Relaxed point defects in HgCd3O4 (Pmn21)

Each is one defect in a periodic cell, named by the atoms that it adds and removes. Nearby atoms may have rearranged, and its site needn't be the most stable one. Unless it was free, the lattice is the bulk crystal's, which may come from another functional.

One interstitial Cu atom (Cd6CuHg2O8), relaxed in r2SCAN with the lattice free:
17
Lattice="-0.0003 -0.2881 -5.9287 -0.0002 -6.4192 -0.3194 -7.4267 0.0002 0.0004" pbc="T T T"
Cd -3.773 -5.7 -6.185
Hg -0.06 -4.814 -5.623
O -0.059 -1.588 -5.55
O -5.448 -4.488 -5.379
O -2.098 -4.488 -5.379
O -3.773 -1.393 -5.36
Cd -0.059 -1.428 -3.372
Cd -5.541 -4.491 -3.091
Cd -2.005 -4.491 -3.091
Hg -3.773 -1.279 -3.068
O -0.059 -5.636 -2.918
O -3.773 -5.574 -2.455
O -5.72 -2.409 -2.48
O -1.826 -2.409 -2.48
Cu -0.059 -0.132 -1.023
Cd -5.475 -2.11 -0.309
Cd -2.07 -2.11 -0.309

Na in place of one Cd atom (Cd23Hg8NaO32, charge +1), loosely relaxed in r2SCAN:
64
Lattice="7.3596 6.3741 -5.655 7.3596 -6.3741 -5.655 -7.3596 6.3741 -5.655" pbc="T T T"
Cd 7.365 5.211 -14.251
O 5.51 4.294 -13.575
O 9.222 4.297 -13.577
O 3.731 7.562 -13.58
Hg 7.359 0.821 -11.451
Cd 5.519 4.253 -11.362
Cd 9.196 4.253 -11.365
Cd 3.693 7.398 -11.365
Hg -0.004 1.064 -11.28
Cd 3.662 1.107 -11.266
Cd 11.054 1.109 -11.266
Cd 1.895 4.272 -11.286
Hg -0.001 7.629 -11.265
Cd 1.901 10.591 -11.292
O -0.001 5.337 -11.14
O 5.516 2.141 -10.823
O 9.198 2.142 -10.824
O -0.002 11.588 -10.831
O 3.707 5.318 -10.669
O 1.951 8.509 -10.665
O 1.859 2.177 -10.64
O 7.357 5.213 -10.643
O 7.354 -1.063 -10.345
Na 0.005 5.596 -8.898
Hg 3.727 -0.992 -8.553
Hg 11.011 -0.992 -8.553
Cd 5.533 2.043 -8.638
Cd 9.197 2.044 -8.639
Cd -1.831 8.555 -8.453
Cd 1.845 8.558 -8.453
Cd -1.715 2.079 -8.431
Cd 1.723 2.082 -8.434
Cd 7.364 5.234 -8.439
Hg 4.126 5.584 -8.412
Cd 7.364 -1 -8.105
O 0.008 7.567 -7.954
O 5.493 -2.147 -7.856
O 9.238 -2.144 -7.86
O 0.005 0.871 -7.902
O 3.637 1.188 -7.928
O 7.365 1.172 -7.912
O 5.543 4.107 -7.876
O 9.186 4.108 -7.875
O -3.688 7.571 -7.856
O 3.702 7.576 -7.857
O 0.762 3.95 -7.612
O -0.76 3.953 -7.616
Cd 3.666 1.026 -5.713
Cd 5.466 -2.103 -5.628
Hg 0.002 1.004 -5.607
Cd 5.455 4.218 -5.637
Cd -1.72 4.276 -5.567
Cd 1.715 4.276 -5.56
O -3.607 5.317 -5.263
O 3.603 5.318 -5.264
O -1.887 2.145 -5.076
O 1.885 2.144 -5.071
O 5.495 -4.196 -4.98
O 3.649 -1.057 -5.019
O 5.405 2.136 -5.009
Cd -1.765 2.179 -2.867
Cd 1.78 2.178 -2.861
Hg 3.247 -0.791 -2.762
O 0.006 1 -2.297

Na in place of one Cd atom (Cd23Hg8NaO32, charge +3), loosely relaxed in r2SCAN:
64
Lattice="7.3596 6.3741 -5.655 7.3596 -6.3741 -5.655 -7.3596 6.3741 -5.655" pbc="T T T"
Cd 7.363 4.953 -14.294
O 3.799 7.449 -13.582
O 5.527 4.239 -13.519
O 9.184 4.174 -13.541
Cd 3.687 7.383 -11.362
Cd 1.852 10.613 -11.354
Cd 3.755 0.987 -11.336
Hg 7.439 1.006 -11.271
Cd 11.043 1.041 -11.268
Cd 5.476 4.249 -11.304
Cd 9.189 4.242 -11.322
Cd 1.867 4.272 -11.329
Hg 0.002 7.383 -11.273
Hg 0.047 1.127 -11.243
O 1.945 2.133 -10.956
O 5.536 2.132 -10.778
O 7.338 5.308 -10.772
O 1.902 8.504 -10.769
O -0.028 11.653 -10.768
O 9.261 2.155 -10.694
O -0.004 5.199 -10.689
O 3.667 5.307 -10.67
Na 2.14 2.031 -8.734
Cd 5.639 1.998 -8.569
Cd 1.838 8.448 -8.566
Cd 7.341 -1.077 -8.483
Hg 11.017 -1.073 -8.548
Cd 9.267 2.058 -8.476
Cd -1.882 2.308 -8.494
Cd -0.197 5.325 -8.503
Cd 7.396 5.295 -8.523
Hg 3.656 -1 -8.414
Hg 4.152 5.555 -8.415
Cd -1.799 8.468 -8.431
O 5.556 -2.157 -7.895
O 9.172 -2.12 -7.911
O 7.458 1.01 -7.918
O 5.609 4.102 -7.935
O 9.118 4.153 -7.9
O -2.027 4.367 -7.851
O 0.047 7.39 -7.937
O -3.649 7.502 -7.884
O 3.673 7.53 -7.854
O 3.857 1.074 -7.816
O 0.217 2.299 -7.597
O 0.941 3.558 -7.61
Cd 5.492 -2.139 -5.69
Cd -1.887 4.238 -5.661
Cd 5.5 4.195 -5.701
Cd 3.742 1.063 -5.64
Cd 1.805 4.152 -5.564
Hg 0.061 1.097 -5.496
O 3.634 5.256 -5.252
O 3.669 -1.079 -5.166
O -1.877 2.109 -5.091
O -0.021 5.218 -5.055
O -3.715 5.284 -5.066
O 5.489 -4.253 -5.03
O 5.542 2.147 -4.988
O 1.95 2.083 -4.923
Hg 3.473 -0.965 -2.879
Cd -1.806 2.16 -2.86
Cd 1.822 2.113 -2.68
O -0.04 1.012 -2.305

Na in place of one Cd atom (Cd23Hg8NaO32, charge +2, atomic moments summing to 0.9 μB), loosely relaxed in r2SCAN:
64
Lattice="7.3596 6.3741 -5.655 7.3596 -6.3741 -5.655 -7.3596 6.3741 -5.655" pbc="T T T"
Cd 7.279 5.379 -14.094
O 9.056 4.213 -13.561
O 3.597 7.455 -13.557
O 5.53 4.207 -13.516
Cd 3.682 0.94 -11.458
Cd 1.883 4.309 -11.386
Cd 10.962 1.089 -11.298
O 1.836 2.116 -11.258
Cd 9.144 4.232 -11.307
Cd 5.469 4.285 -11.307
Cd 3.685 7.399 -11.346
Cd 1.872 10.662 -11.293
Hg 7.282 1.143 -11.241
O 7.327 5.315 -10.816
O 1.863 8.513 -10.796
O 5.354 2.151 -10.71
O 9.177 2.153 -10.654
O 3.654 5.321 -10.636
O 0.008 11.585 -10.642
O 0.068 5.214 -10.548
Na 1.664 1.951 -9.044
Cd 7.393 -0.992 -8.728
Cd 7.46 5.344 -8.625
Cd 1.747 8.464 -8.606
Hg 11.081 -1.063 -8.518
Cd -1.917 2.07 -8.507
Cd 5.507 2.184 -8.54
Cd -1.827 8.532 -8.533
Cd 9.102 2.078 -8.432
Cd -0.288 5.437 -8.417
Hg 4.107 5.601 -8.404
Hg 3.679 -1.663 -8.299
O 9.13 -2.042 -7.967
O 7.218 1.032 -7.965
O -0.055 1.102 -7.985
O -3.616 7.376 -8.049
O 5.688 -2.104 -7.928
O -1.861 4.155 -7.857
O 5.673 4.238 -7.895
O 9.136 4.182 -7.852
O -0.016 7.461 -7.899
O 3.634 7.63 -7.885
O 3.39 2.135 -7.484
O 2.754 3.339 -7.534
Hg 0.132 1.21 -5.806
Cd 5.615 -2.111 -5.673
Hg 7.363 0.998 -5.662
Cd 5.557 4.212 -5.67
Hg 7.188 -5.411 -5.618
Cd -1.917 4.225 -5.644
Cd 1.904 4.155 -5.395
O 3.694 -1.103 -5.289
Cd 3.576 1.042 -5.27
O 0.029 5.237 -5.324
O 3.71 5.321 -5.24
O 5.405 -4.189 -5.07
O -1.892 2.121 -5.086
O 5.466 2.096 -5.113
O -3.677 5.324 -4.947
O 1.794 2.115 -4.697
Hg 3.599 -1.186 -2.902
Cd -1.761 2.119 -2.91
Cd 1.788 2.114 -2.453
O -0.08 0.986 -2.249

Na in place of one Cd atom (Cd59Hg20NaO80, charge -1), relaxed in r2SCAN:
160
Lattice="-14.7192 0 0 -7.3596 -6.3741 11.31 -7.3596 12.7481 5.655" pbc="T T T"
Cd -14.726 -1.08 2.805
Cd -7.378 -1.069 2.841
Cd -16.553 2.108 2.802
Na -12.9 2.126 2.776
Cd -9.187 2.132 2.817
Cd -5.534 2.117 2.813
Cd -14.739 5.32 2.814
Cd -7.351 5.333 2.825
Hg -3.675 -1.061 2.885
Hg -11.088 -0.958 2.88
Hg -11.11 5.198 2.87
Hg -3.685 5.301 2.869
O -14.771 1.01 3.325
O -7.36 1.049 3.356
O -11.003 1.147 3.442
O -3.692 1.121 3.427
O -16.525 4.209 3.429
O -9.144 4.244 3.424
O -5.574 4.216 3.435
O -14.724 7.435 3.362
O -11.04 7.446 3.406
O -7.357 7.44 3.372
O -18.398 7.49 3.424
O -12.978 4.253 3.456
Hg -14.636 1.106 5.545
Cd -16.548 -2.101 5.648
Cd -12.873 -2.102 5.634
Cd -9.227 -2.11 5.623
Cd -18.371 1.058 5.65
Cd -11.048 1.082 5.631
Cd -12.882 4.227 5.64
Cd -9.212 4.258 5.646
Cd -18.388 7.412 5.647
Cd -11.046 7.391 5.619
Cd -5.511 -2.12 5.668
Hg -7.365 1.074 5.678
Cd -16.561 4.224 5.654
Cd -5.51 4.242 5.655
Hg -14.708 7.402 5.682
Hg -7.36 7.441 5.699
Cd -20.231 10.625 5.667
Cd -16.565 10.614 5.675
Cd -12.874 10.604 5.657
Cd -9.231 10.607 5.657
O -18.391 -1.056 6.184
O -14.709 -1.088 6.249
O -7.374 -1.116 6.239
O -11.046 -1.036 6.195
O -18.392 5.301 6.185
O -11.05 5.293 6.218
O -22.1 11.614 6.231
O -18.396 11.68 6.19
O -11.053 11.674 6.205
O -16.568 2.126 6.265
O -5.461 2.139 6.255
O -12.824 2.152 6.339
O -9.244 2.16 6.274
O -14.726 5.234 6.287
O -7.358 5.249 6.255
O -20.18 8.514 6.251
O -16.595 8.504 6.254
O -12.825 8.499 6.26
O -9.265 8.499 6.258
O -14.713 11.613 6.27
Cd -9.196 -4.253 8.487
Cd -16.531 -4.241 8.48
Cd -12.89 -4.244 8.467
Hg -18.391 -1.068 8.517
Hg -11.044 -1.051 8.509
Cd -14.71 -1.033 8.457
Cd -7.38 -1.045 8.462
Cd -20.244 2.107 8.475
Cd -16.536 2.11 8.473
Cd -12.892 2.125 8.545
Cd -9.2 2.126 8.49
Cd -22.082 5.31 8.476
Hg -18.389 5.284 8.515
Cd -14.719 5.324 8.503
Hg -11.056 5.304 8.532
Cd -20.243 8.47 8.473
Cd -16.556 8.492 8.477
Cd -12.893 8.491 8.48
Cd -9.211 8.464 8.481
Cd -20.253 -4.243 8.558
O -7.366 1.063 9.018
O -22.084 7.422 9.013
O -14.725 7.435 9.045
O -20.297 -2.116 9.076
O -16.497 -2.138 9.084
O -12.931 -2.147 9.085
O -9.162 -2.148 9.088
O -18.392 1.122 9.09
O -14.72 1.056 9.062
O -11.036 1.122 9.118
O -20.29 4.213 9.081
O -16.507 4.211 9.104
O -12.937 4.229 9.139
O -9.157 4.228 9.102
O -18.398 7.47 9.079
O -11.059 7.487 9.121
O -23.884 10.568 9.079
O -20.28 10.573 9.062
O -16.553 10.597 9.06
O -12.935 10.59 9.099
Cd -18.376 -5.322 11.323
Hg -14.703 -5.332 11.347
Cd -11.041 -5.347 11.294
Cd -20.224 -2.097 11.311
Cd -16.555 -2.114 11.306
Cd -12.86 -2.126 11.301
Cd -9.209 -2.137 11.306
Hg -22.072 1.069 11.343
Cd -18.389 1.061 11.312
Cd -11.028 1.051 11.337
Cd -23.927 4.266 11.32
Cd -20.229 4.258 11.302
Cd -16.559 4.266 11.324
Cd -18.391 7.432 11.304
Cd -11.044 7.444 11.343
Hg -22.074 7.452 11.342
Hg -22.015 -5.286 11.418
Hg -14.719 1.063 11.376
Cd -12.871 4.27 11.356
Hg -14.702 7.466 11.375
O -20.16 -4.202 11.814
O -18.38 -1.047 11.843
O -18.4 5.322 11.844
O -16.575 -4.22 11.902
O -12.821 -4.229 11.903
O -9.253 -4.245 11.888
O -22.09 -1.113 11.901
O -14.703 -1.127 11.918
O -11.032 -1.064 11.852
O -23.957 2.162 11.924
O -20.187 2.158 11.913
O -16.602 2.162 11.925
O -12.823 2.155 11.925
O -22.072 5.265 11.912
O -14.722 5.273 11.943
O -11.032 5.327 11.872
O -23.956 8.54 11.914
O -20.183 8.54 11.9
O -16.611 8.541 11.917
O -12.825 8.54 11.98
Cd -23.91 2.13 14.144
Cd -20.236 2.098 14.134
Cd -16.564 2.104 14.146
Cd -12.885 2.127 14.145
Cd -22.077 5.315 14.134
Hg -25.76 5.325 14.205
Hg -18.41 5.3 14.174
Cd -14.733 5.333 14.171
O -20.294 4.205 14.745
O -16.525 4.213 14.745
O -12.931 4.229 14.75
O -22.069 7.427 14.672
O -14.733 7.44 14.691
O -25.738 7.509 14.74
O -18.41 7.487 14.726
O -23.87 4.228 14.759

One interstitial H atom (Cd6HHg2O8), relaxed in r2SCAN with the lattice free:
17
Lattice="-0.0001 0.1259 -5.9 0.0001 -6.4083 0.1397 -7.3295 -0.0001 0.0001" pbc="T T T"
O -3.654 -0.939 -5.258
O -5.4 -4.189 -5.207
O -1.908 -4.189 -5.207
H -7.319 -0.355 -5.23
O -7.319 -1.314 -5.093
Cd -5.449 -4.36 -3.013
Cd -1.86 -4.36 -3.013
Hg -3.654 -1.157 -2.943
Cd -7.319 -1.207 -2.777
O -7.319 -5.438 -2.473
O -3.654 -5.358 -2.243
O -5.52 -2.29 -2.21
O -1.789 -2.29 -2.21
Hg -7.319 -4.812 -0.315
Cd -3.654 -5.447 -0.047
Cd -5.343 -2.238 -0.021
Cd -1.965 -2.238 -0.021

One O vacancy (Cd24Hg8O31, charge +1, atomic moments summing to 0.7 μB), relaxed in r2SCAN:
63
Lattice="7.3596 6.3741 -5.655 7.3596 -6.3741 -5.655 -7.3596 6.3741 -5.655" pbc="T T T"
Hg 3.722 5.328 -14.1
Cd 7.373 5.363 -14.113
O 9.165 4.244 -13.508
O 5.588 4.25 -13.478
O 3.708 7.489 -13.478
Cd 3.666 1.058 -11.364
Cd 11.05 1.061 -11.354
Cd 1.846 4.252 -11.441
Hg 0.033 1.085 -11.286
Cd 5.468 4.276 -11.251
Cd 9.218 4.27 -11.281
Hg 0.005 7.418 -11.287
Cd 1.843 10.639 -11.305
Hg 7.377 1.152 -11.239
Cd 3.665 7.384 -11.248
O 5.451 2.148 -10.71
O 1.908 2.197 -10.661
O 9.286 2.16 -10.67
O 0.039 5.225 -10.658
O 7.35 5.253 -10.688
O 1.879 8.531 -10.712
O 0.002 11.656 -10.682
O 3.616 5.281 -10.645
Cd 7.34 -1.069 -8.589
Cd -1.83 2.117 -8.512
Cd 1.898 2.108 -8.477
Cd 5.56 2.141 -8.486
Cd 7.28 5.307 -8.462
Cd -0.009 5.377 -8.476
Cd -1.81 8.521 -8.453
Cd 1.858 8.522 -8.49
Hg 3.691 -1.045 -8.445
Cd 9.213 2.109 -8.445
Hg -3.686 5.265 -8.427
Hg 3.318 5.092 -8.348
O 9.156 -2.161 -7.995
O 7.366 1.023 -7.96
O 5.573 -2.183 -7.91
O 0.053 1.138 -7.944
O -1.724 4.222 -7.877
O 9.112 4.232 -7.877
O 5.421 4.255 -7.902
O 3.625 7.341 -7.922
O 0.036 7.442 -7.921
O -3.683 7.492 -7.934
O 3.711 1.149 -7.841
Cd 5.537 -2.114 -5.684
Cd 5.543 4.255 -5.678
Hg -0.05 1.046 -5.607
Cd 3.72 1.048 -5.615
Cd -1.863 4.238 -5.649
Cd 1.899 4.291 -5.642
O 1.881 2.182 -5.185
O 0.03 5.263 -5.188
O 5.48 -4.221 -5.075
O 3.711 -1.063 -5.095
O -3.679 5.332 -5.119
O 3.707 5.323 -5.129
O -1.908 2.147 -5.019
O 5.506 2.164 -5.022
Cd 1.82 2.092 -2.931
Cd -1.887 2.054 -2.796
O 0.002 1.057 -2.3

One O vacancy (Cd24Hg8O31, charge +2), relaxed in HSE06:
63
Lattice="7.3596 6.3741 -5.655 7.3596 -6.3741 -5.655 -7.3596 6.3741 -5.655" pbc="T T T"
Cd 7.3 5.301 -14.13
Hg 3.704 5.369 -14.092
O 9.135 4.259 -13.552
O 5.517 4.237 -13.503
O 3.69 7.497 -13.533
Cd 3.682 1.037 -11.386
Cd 1.895 4.266 -11.382
Cd 11.025 1.091 -11.286
Cd 5.483 4.257 -11.287
Cd 9.212 4.269 -11.341
Cd 3.669 7.421 -11.311
Cd 1.863 10.639 -11.264
Hg 7.383 1.111 -11.241
O 5.459 2.134 -10.756
O 1.872 2.156 -10.747
O 9.247 2.176 -10.688
O 7.354 5.247 -10.71
O 0.047 5.258 -10.722
O 3.668 5.323 -10.659
O 1.874 8.519 -10.728
O -0.004 11.633 -10.692
Cd 1.838 1.697 -8.646
Cd 5.503 2.049 -8.558
Cd -0.329 5.54 -8.628
Hg 3.688 -1.128 -8.453
Cd 7.355 -1.025 -8.498
Cd -1.831 2.127 -8.52
Cd 9.196 2.126 -8.473
Cd 7.429 5.269 -8.505
Cd -1.875 8.533 -8.458
Cd 1.775 8.541 -8.534
Hg 4.18 5.614 -8.392
O 9.172 -2.172 -7.99
O 7.356 1.067 -7.959
O 5.586 -2.114 -7.877
O -0.026 1.056 -7.911
O 5.581 4.145 -7.895
O -1.778 4.213 -7.87
O -3.69 7.441 -7.933
O -0.015 7.482 -7.902
O 3.631 7.566 -7.885
O 3.686 1.098 -7.841
O 9.173 4.205 -7.819
Hg 7.319 -5.346 -5.67
Cd 5.536 -2.119 -5.673
Hg 7.354 1.112 -5.678
Cd -1.847 4.262 -5.655
Hg -0.062 1.046 -5.587
Cd 3.682 1.04 -5.624
Cd 5.541 4.206 -5.641
Cd 1.88 4.241 -5.218
O 3.708 5.324 -5.188
O 5.486 -4.219 -5.076
O 3.701 -1.078 -5.111
O 1.859 2.124 -5.075
O -3.666 5.335 -5.088
O 0.021 5.273 -5.1
O 5.48 2.123 -5.017
O -1.905 2.164 -5.04
Hg 3.636 -1.115 -2.828
Cd 1.804 2.045 -2.821
Cd -1.81 2.19 -2.839
O -0.048 1.011 -2.309

One O vacancy (Cd24Hg8O31, charge +1, atomic moments summing to 0.6 μB), relaxed in HSE06:
63
Lattice="7.3596 6.3741 -5.655 7.3596 -6.3741 -5.655 -7.3596 6.3741 -5.655" pbc="T T T"
Cd 7.297 5.309 -14.127
Hg 3.693 5.373 -14.111
O 9.128 4.26 -13.556
O 5.509 4.248 -13.509
O 3.686 7.507 -13.547
Cd 3.676 1.045 -11.395
Cd 1.89 4.271 -11.385
Cd 11.02 1.098 -11.287
Cd 5.477 4.266 -11.291
Cd 9.208 4.273 -11.341
Cd 3.661 7.419 -11.325
Cd 1.864 10.641 -11.269
Hg 7.376 1.093 -11.243
O 5.453 2.143 -10.769
O 0.038 5.264 -10.752
O 1.873 2.166 -10.747
O 9.238 2.179 -10.698
O 7.349 5.248 -10.715
O 3.66 5.326 -10.659
O 1.874 8.522 -10.73
O -0.003 11.636 -10.693
Cd -0.325 5.539 -8.653
Cd 1.834 1.727 -8.638
Cd 5.501 2.057 -8.569
Hg 3.679 -1.111 -8.455
Cd 7.353 -1.024 -8.486
Cd -1.831 2.13 -8.522
Cd 9.189 2.126 -8.482
Cd 7.421 5.269 -8.508
Cd -1.879 8.542 -8.452
Cd 1.768 8.541 -8.533
Hg 4.141 5.596 -8.386
O 9.168 -2.175 -7.994
O 7.35 1.072 -7.97
O 5.577 -2.119 -7.897
O -0.027 1.064 -7.913
O 5.577 4.147 -7.897
O -1.772 4.214 -7.87
O -3.697 7.446 -7.944
O -0.023 7.48 -7.909
O 3.622 7.566 -7.886
O 3.685 1.11 -7.843
O 9.165 4.203 -7.826
Hg 7.32 -5.34 -5.671
Cd 5.526 -2.122 -5.693
Hg 7.348 1.129 -5.685
Cd -1.848 4.266 -5.652
Cd 3.679 1.039 -5.622
Hg -0.06 1.051 -5.585
Cd 5.541 4.212 -5.644
Cd 1.88 4.247 -5.249
O 3.706 5.328 -5.214
O 5.482 -4.215 -5.08
O 3.699 -1.079 -5.114
O 1.859 2.131 -5.08
O -1.915 2.163 -5.055
O -3.669 5.343 -5.1
O 0.019 5.266 -5.09
O 5.47 2.132 -5.015
Cd -1.826 2.183 -2.85
Hg 3.64 -1.119 -2.817
Cd 1.791 2.044 -2.824
O -0.063 1.01 -2.317

One O vacancy (Cd24Hg8O31), loosely relaxed in HSE06:
63
Lattice="7.3596 6.3741 -5.655 7.3596 -6.3741 -5.655 -7.3596 6.3741 -5.655" pbc="T T T"
Hg 3.718 5.306 -14.09
Cd 7.396 5.372 -14.132
O 5.606 4.248 -13.487
O 9.178 4.227 -13.523
O 3.703 7.491 -13.483
Cd 11.036 1.025 -11.362
Cd 1.848 4.252 -11.376
Hg 0.037 1.091 -11.275
Cd 3.671 1.064 -11.332
Hg 7.363 1.092 -11.268
Cd 5.484 4.28 -11.253
Cd 9.219 4.261 -11.29
Hg -0.003 7.411 -11.265
Cd 1.841 10.634 -11.325
Cd 3.671 7.386 -11.247
O 5.48 2.146 -10.707
O 9.261 2.145 -10.696
O 0.013 5.237 -10.664
O 7.365 5.273 -10.695
O 1.871 8.53 -10.714
O -0.007 11.651 -10.707
O 1.896 2.173 -10.648
O 3.641 5.288 -10.648
Cd 7.352 -1.078 -8.555
Hg 3.688 -1.011 -8.451
Cd -1.826 2.118 -8.503
Cd 9.205 2.105 -8.466
Cd 5.537 2.155 -8.474
Cd 7.275 5.313 -8.463
Cd -1.799 8.507 -8.469
Cd 1.852 8.496 -8.483
Cd 1.877 2.29 -8.434
Hg 3.219 5.044 -8.363
Hg -3.647 5.286 -8.425
Cd 0.142 5.279 -8.448
O 0.076 1.146 -7.95
O 5.548 -2.183 -7.91
O 9.159 -2.149 -7.909
O 7.349 1.037 -7.945
O 3.665 1.153 -7.869
O -1.706 4.241 -7.892
O 9.137 4.241 -7.903
O 5.406 4.276 -7.916
O 3.627 7.321 -7.929
O 0.023 7.395 -7.94
O -3.679 7.499 -7.908
Cd 1.891 4.287 -5.808
Cd 5.522 -2.123 -5.675
Cd -1.845 4.24 -5.657
Cd 5.503 4.276 -5.692
Hg -0.013 1.063 -5.615
Cd 3.701 1.061 -5.637
O 5.466 -4.239 -5.075
O 3.7 -1.05 -5.093
O 1.883 2.203 -5.14
O 0.045 5.243 -5.134
O -3.674 5.32 -5.126
O 3.671 5.307 -5.064
O -1.887 2.143 -5.036
O 5.498 2.172 -5.044
Cd 1.828 2.124 -2.906
Cd -1.896 2.042 -2.805
O 0.007 1.068 -2.285
